Relaxed structures: P42/mnm MnO2(110) on F-43m ZnSe(110)

4 cells of MnO2(110) on 3 of ZnSe(110), with [001] along [001]; the film is strained by −1.4% and −3.4% in the plane and +0.7% along its normal. The learned potential PET-MAD placed the film on the substrate, for up to three pairs of terminations. DFT then relaxed up to 6 Å on each side of the interface, with the rest of the substrate held and the rest of the film rigid, and the same atoms of each slab alone.

The interface (56 Mn, 112 O, 30 Se and 30 Zn atoms), relaxed in r2SCAN+rVV10:
228
Lattice="0 5.6447 0 -11.9743 0 0 0 0 56" pbc="T T F"
Se -7.986 4.357 7.058
Se -3.995 4.357 7.058
Se -0.003 4.357 7.058
Zn -9.983 3.236 7.69
Zn -5.992 3.236 7.69
Zn -2 3.236 7.69
Zn -7.982 5.633 9.127
Zn -3.991 5.633 9.127
Zn 0.001 5.633 9.127
Se -9.979 1.408 9.228
Se -5.988 1.408 9.228
Se -1.996 1.408 9.228
Zn -9.977 2.833 11.226
Zn -5.986 2.833 11.226
Zn -1.994 2.833 11.226
Se -7.982 4.252 11.183
Se -3.991 4.252 11.183
Se 0 4.252 11.183
Zn -7.983 0 13.196
Zn -3.991 0 13.196
Zn 0 0 13.196
Se -9.979 1.411 13.196
Se -5.987 1.411 13.196
Se -1.996 1.411 13.196
Zn -9.979 2.822 15.192
Zn -5.987 2.822 15.192
Zn -1.996 2.822 15.192
Se -7.983 4.234 15.192
Se -3.991 4.234 15.192
Se 0 4.234 15.192
Zn -7.983 0 17.188
Zn -3.991 0 17.188
Zn 0 0 17.188
Se -9.979 1.411 17.188
Se -5.987 1.411 17.188
Se -1.996 1.411 17.188
Zn -9.979 2.822 19.183
Zn -5.987 2.822 19.183
Zn -1.996 2.822 19.183
Se -7.983 4.234 19.183
Se -3.991 4.234 19.183
Se 0 4.234 19.183
Zn -7.938 0.042 21.153
Zn -0.052 0.04 21.155
Se -9.982 1.41 21.165
Se -5.947 1.456 21.233
Se -2.04 1.457 21.236
Zn -3.993 5.585 21.298
Zn -9.985 2.901 23.141
Se -7.939 4.219 23.11
Se -0.055 4.221 23.117
Zn -5.887 2.804 23.342
Zn -2.106 2.803 23.348
Se -3.997 4.36 23.451
Zn -7.938 0.354 24.689
Zn -0.057 0.354 24.701
Se -9.983 1.487 25.08
Se -6.092 1.588 25.423
Se -1.909 1.585 25.433
Zn -4.003 0.318 25.582
O -4.021 5.577 27.528
O -10.014 2.74 27.612
O -4.021 2.748 27.593
O -10.013 5.581 27.6
O -11.863 1.335 28.678
O -8.159 1.336 28.673
O -5.863 1.337 28.721
O -2.185 1.337 28.726
O -11.864 4.173 28.658
Mn -10.011 4.172 28.744
O -8.158 4.173 28.657
O -5.87 4.172 28.662
Mn -4.024 4.151 28.736
O -2.178 4.172 28.667
Mn -10.011 1.338 28.76
Mn -4.024 1.359 28.762
Mn -7.018 2.755 28.917
Mn -1.03 2.754 28.918
Mn -7.014 5.577 28.955
Mn -1.033 5.577 28.957
O -4.026 2.763 30.039
O -4.026 5.572 30.036
O -10.01 2.759 30.056
O -10.01 5.574 30.058
O -7.024 2.763 30.73
O -1.023 2.763 30.729
O -7.023 5.578 30.737
O -1.024 5.578 30.737
O -11.189 1.348 31.947
O -8.833 1.348 31.947
O -5.202 1.35 31.938
O -2.847 1.35 31.936
Mn -10.011 2.76 31.907
Mn -4.024 2.761 31.919
O -5.202 4.17 31.943
O -2.846 4.17 31.941
Mn -10.011 5.581 31.915
Mn -4.024 5.582 31.901
Mn -7.02 1.353 31.981
Mn -1.029 1.353 31.981
O -11.189 4.171 31.952
O -8.834 4.171 31.952
Mn -7.021 4.167 31.984
Mn -1.028 4.167 31.984
O -7.018 2.76 33.171
O -1.031 2.76 33.171
O -7.018 5.582 33.171
O -1.031 5.582 33.171
O -10.01 2.76 33.837
O -4.022 2.76 33.837
O -10.01 5.582 33.837
O -4.022 5.582 33.837
Mn -10.011 1.349 35.064
O -8.187 1.339 35.064
Mn -4.023 1.349 35.064
O -2.2 1.339 35.064
O -11.834 1.359 35.06
O -5.847 1.359 35.06
Mn -7.017 2.76 35.064
Mn -1.03 2.76 35.064
O -11.834 4.181 35.06
Mn -10.011 4.171 35.064
O -8.187 4.162 35.064
O -5.847 4.181 35.06
Mn -4.023 4.171 35.064
O -2.2 4.162 35.064
Mn -7.017 5.582 35.064
Mn -1.03 5.582 35.064
O -10.012 2.76 36.291
O -4.025 2.76 36.291
O -10.012 5.582 36.291
O -4.025 5.582 36.291
O -7.016 2.76 36.957
O -1.029 2.76 36.957
O -7.016 5.582 36.957
O -1.029 5.582 36.957
O -11.181 1.339 38.184
Mn -7.017 1.349 38.184
O -5.193 1.339 38.184
Mn -1.03 1.349 38.184
O -8.841 1.359 38.18
O -2.853 1.359 38.18
Mn -10.011 2.76 38.184
Mn -4.023 2.76 38.184
O -11.181 4.162 38.184
O -8.841 4.181 38.18
Mn -7.017 4.171 38.184
O -5.193 4.162 38.184
O -2.853 4.181 38.18
Mn -1.03 4.171 38.184
Mn -10.011 5.582 38.184
Mn -4.023 5.582 38.184
O -7.018 2.76 39.41
O -1.031 2.76 39.41
O -7.018 5.582 39.41
O -1.031 5.582 39.41
O -10.01 2.76 40.076
O -4.022 2.76 40.076
O -10.01 5.582 40.076
O -4.022 5.582 40.076
Mn -10.011 1.349 41.304
O -8.187 1.339 41.303
Mn -4.023 1.349 41.304
O -2.2 1.339 41.303
O -11.834 1.359 41.299
O -5.847 1.359 41.299
Mn -7.017 2.76 41.304
Mn -1.03 2.76 41.304
O -11.834 4.181 41.299
Mn -10.011 4.171 41.304
O -8.187 4.162 41.303
O -5.847 4.181 41.299
Mn -4.023 4.171 41.304
O -2.2 4.162 41.303
Mn -7.017 5.582 41.304
Mn -1.03 5.582 41.304
O -10.012 2.76 42.53
O -4.025 2.76 42.53
O -10.012 5.582 42.53
O -4.025 5.582 42.53
O -7.016 2.76 43.196
O -1.029 2.76 43.196
O -7.016 5.582 43.196
O -1.029 5.582 43.196
O -11.191 1.349 44.441
O -8.83 1.349 44.435
Mn -7.017 1.348 44.364
O -5.204 1.349 44.441
O -2.843 1.349 44.435
Mn -1.03 1.348 44.364
O -11.191 4.171 44.441
O -8.83 4.171 44.435
Mn -7.017 4.171 44.364
O -5.204 4.171 44.441
O -2.843 4.171 44.435
Mn -1.03 4.171 44.364
Mn -10.011 2.76 44.507
Mn -4.024 2.76 44.507
Mn -10.011 5.582 44.507
Mn -4.024 5.582 44.507
O -7.02 2.76 45.619
O -1.033 2.76 45.619
O -7.02 5.582 45.619
O -1.033 5.582 45.619
O -10.008 2.758 46.38
O -4.021 2.758 46.38
O -10.008 5.58 46.38
O -4.021 5.58 46.38
Mn -7.017 2.759 47.401
Mn -1.03 2.759 47.401
Mn -7.017 5.581 47.401
Mn -1.03 5.581 47.401
O -11.884 1.349 47.719
O -8.134 1.348 47.728
O -5.897 1.349 47.719
O -2.147 1.348 47.728
O -11.884 4.171 47.719
O -8.134 4.171 47.728
O -5.897 4.171 47.719
O -2.147 4.171 47.728
Mn -10.009 1.348 47.77
Mn -4.022 1.348 47.77
Mn -10.009 4.17 47.77
Mn -4.022 4.17 47.77
O -10.012 2.76 48.857
O -4.024 2.76 48.857
O -10.012 5.582 48.857
O -4.024 5.582 48.857

The strained slab of P42/mnm MnO2(110) alone (56 Mn and 112 O atoms), relaxed in r2SCAN+rVV10:
168
Lattice="0 5.6447 0 -11.9743 0 0 0 0 34.56" pbc="T T F"
O -10.013 2.774 6.705
O -4.026 2.775 6.705
O -10.012 5.597 6.705
O -4.026 5.597 6.705
O -11.866 1.363 7.777
Mn -10.013 1.363 7.837
O -8.159 1.363 7.778
O -5.879 1.363 7.777
Mn -4.026 1.363 7.837
O -2.172 1.363 7.778
O -11.866 4.186 7.777
Mn -10.013 4.186 7.837
O -8.159 4.186 7.778
O -5.879 4.186 7.777
Mn -4.026 4.186 7.837
O -2.172 4.186 7.778
Mn -7.019 2.775 8.04
Mn -1.032 2.775 8.04
Mn -7.019 5.597 8.04
Mn -1.032 5.597 8.04
O -10.013 2.775 9.154
O -4.026 2.775 9.154
O -10.013 5.597 9.154
O -4.026 5.597 9.154
O -7.019 2.775 9.82
O -1.032 2.775 9.82
O -7.019 5.597 9.82
O -1.032 5.597 9.82
O -11.193 1.363 11.039
O -8.832 1.363 11.038
O -5.205 1.363 11.039
O -2.845 1.363 11.038
Mn -10.012 2.774 10.992
Mn -4.025 2.775 10.992
O -11.193 4.186 11.039
O -8.832 4.186 11.038
O -5.205 4.186 11.039
O -2.845 4.186 11.038
Mn -10.012 5.597 10.992
Mn -4.025 5.597 10.992
Mn -7.019 1.363 11.078
Mn -1.032 1.363 11.077
Mn -7.019 4.186 11.077
Mn -1.032 4.186 11.077
O -7.019 2.775 12.268
O -1.032 2.775 12.268
O -7.019 5.597 12.268
O -1.032 5.597 12.268
O -10.011 2.775 12.934
O -4.023 2.775 12.934
O -10.011 5.597 12.934
O -4.023 5.597 12.934
O -11.835 1.374 14.157
Mn -10.011 1.363 14.161
O -8.188 1.354 14.161
O -5.848 1.374 14.157
Mn -4.024 1.363 14.161
O -2.201 1.354 14.161
Mn -7.018 2.774 14.161
Mn -1.031 2.774 14.161
O -11.835 4.196 14.157
Mn -10.011 4.186 14.161
O -8.188 4.176 14.161
O -5.848 4.196 14.157
Mn -4.024 4.186 14.161
O -2.201 4.176 14.161
Mn -7.018 5.596 14.161
Mn -1.031 5.596 14.161
O -10.013 2.775 15.388
O -4.026 2.775 15.388
O -10.013 5.597 15.388
O -4.026 5.597 15.388
O -7.017 2.775 16.054
O -1.03 2.775 16.054
O -7.017 5.597 16.054
O -1.03 5.597 16.054
O -11.181 1.354 17.281
O -8.841 1.374 17.277
Mn -7.018 1.363 17.281
O -5.194 1.354 17.281
O -2.854 1.374 17.277
Mn -1.031 1.363 17.281
Mn -10.011 2.774 17.281
Mn -4.024 2.774 17.281
O -11.181 4.176 17.281
O -8.841 4.196 17.277
Mn -7.018 4.186 17.281
O -5.194 4.176 17.281
O -2.854 4.196 17.277
Mn -1.031 4.186 17.281
Mn -10.011 5.596 17.281
Mn -4.024 5.596 17.281
O -7.019 2.775 18.507
O -1.032 2.775 18.507
O -7.019 5.597 18.507
O -1.032 5.597 18.507
O -10.011 2.775 19.173
O -4.023 2.775 19.173
O -10.011 5.597 19.173
O -4.023 5.597 19.173
O -11.835 1.374 20.396
Mn -10.011 1.363 20.401
O -8.188 1.354 20.4
O -5.848 1.374 20.396
Mn -4.024 1.363 20.401
O -2.201 1.354 20.4
Mn -7.018 2.774 20.4
Mn -1.031 2.774 20.4
O -11.835 4.196 20.396
Mn -10.011 4.186 20.401
O -8.188 4.176 20.4
O -5.848 4.196 20.396
Mn -4.024 4.186 20.401
O -2.201 4.176 20.4
Mn -7.018 5.596 20.4
Mn -1.031 5.596 20.4
O -10.013 2.775 21.627
O -4.026 2.775 21.627
O -10.013 5.597 21.627
O -4.026 5.597 21.627
O -7.017 2.775 22.293
O -1.03 2.775 22.293
O -7.017 5.597 22.293
O -1.03 5.597 22.293
O -11.192 1.364 23.538
O -8.831 1.364 23.532
Mn -7.018 1.363 23.461
O -5.205 1.364 23.538
O -2.844 1.364 23.532
Mn -1.031 1.363 23.461
O -11.192 4.186 23.538
O -8.831 4.186 23.532
Mn -7.018 4.185 23.461
O -5.205 4.186 23.538
O -2.844 4.186 23.532
Mn -1.031 4.185 23.461
Mn -10.011 2.774 23.604
Mn -4.024 2.774 23.604
Mn -10.011 5.597 23.604
Mn -4.024 5.597 23.604
O -7.021 2.774 24.716
O -1.034 2.774 24.716
O -7.021 5.597 24.716
O -1.034 5.597 24.716
O -10.009 2.773 25.477
O -4.022 2.773 25.477
O -10.009 5.595 25.477
O -4.022 5.595 25.477
Mn -7.018 2.773 26.498
Mn -1.03 2.773 26.498
Mn -7.018 5.596 26.498
Mn -1.03 5.596 26.498
O -11.885 1.363 26.816
O -8.135 1.363 26.825
O -5.898 1.363 26.816
O -2.147 1.363 26.825
O -11.885 4.186 26.816
O -8.135 4.186 26.825
O -5.898 4.186 26.816
O -2.147 4.186 26.825
Mn -10.01 1.363 26.867
Mn -4.023 1.363 26.867
Mn -10.01 4.185 26.867
Mn -4.023 4.185 26.867
O -10.012 2.774 27.954
O -4.025 2.774 27.954
O -10.012 5.596 27.954
O -4.025 5.596 27.954
